Relaxed point defects in CuGaTeSe (I212121)

Each is one defect in a periodic cell, named by the atoms that it adds and removes. Nearby atoms may have rearranged, and its site needn't be the most stable one. Unless it was free, the lattice is the bulk crystal's, which may come from another functional.

One Te vacancy (Cu16Ga16Se16Te15), relaxed in r2SCAN+rVV10:
63
Lattice="0 11.6321 0 0 -5.816 11.4838 11.5778 5.816 0" pbc="T T T"
Se 1.433 5.828 0.004
Se 7.205 5.782 0
Se 10.153 8.695 0.014
Se 4.36 8.778 -0.001
Se 10.107 14.524 0.005
Se 4.338 2.863 0.072
Se 1.538 11.63 0.059
Se 7.157 11.635 0.103
Cu 0.024 1.394 1.321
Ga 2.868 4.335 1.327
Cu 0.043 7.347 1.309
Cu 5.763 7.282 1.253
Ga 8.72 10.208 1.314
Ga 8.529 4.226 1.371
Ga 3.285 10.461 1.56
Cu 4.957 12.014 2.563
Te 6.932 2.631 2.833
Te 10.105 5.755 2.836
Te 7.096 8.806 2.826
Te 1.507 8.864 2.787
Te 1.469 2.786 2.901
Te 4.423 5.797 2.858
Te 10.292 11.627 2.87
Ga 3.256 1.235 4.161
Ga 2.886 7.301 4.336
Cu 0.036 -1.436 4.391
Cu 0.062 4.293 4.426
Cu 5.806 4.291 4.421
Ga 8.634 7.291 4.357
Cu 5.749 10.311 4.38
Ga 8.681 13.072 4.357
Se 1.539 0.006 5.628
Se 4.354 2.874 5.734
Se 10.135 2.919 5.687
Se 1.464 5.827 5.711
Se 7.219 5.801 5.703
Se 10.135 8.707 5.716
Se 4.339 8.789 5.684
Se 7.216 11.629 5.743
Cu 2.876 -1.429 7.015
Ga 0.066 1.433 7.035
Cu 2.909 4.356 7.008
Cu 8.699 4.37 7.003
Cu 8.686 10.154 7.035
Ga 5.791 1.474 7.131
Ga 5.786 7.292 7.054
Ga 11.57 13.089 7.074
Te 1.543 -2.911 8.593
Te 4.248 0.001 8.634
Te 1.546 2.911 8.609
Te 7.373 2.905 8.615
Te 4.271 5.819 8.586
Te 10.057 5.828 8.589
Te 7.311 8.707 8.625
Te 10.068 11.611 8.62
Ga 5.837 4.368 10.125
Ga 11.576 4.355 10.116
Ga 5.726 -1.508 10.16
Cu 8.691 1.417 10.211
Cu 2.908 1.476 10.223
Ga 0.049 4.368 10.192
Cu 8.632 7.208 10.232
Cu 2.907 7.282 10.197
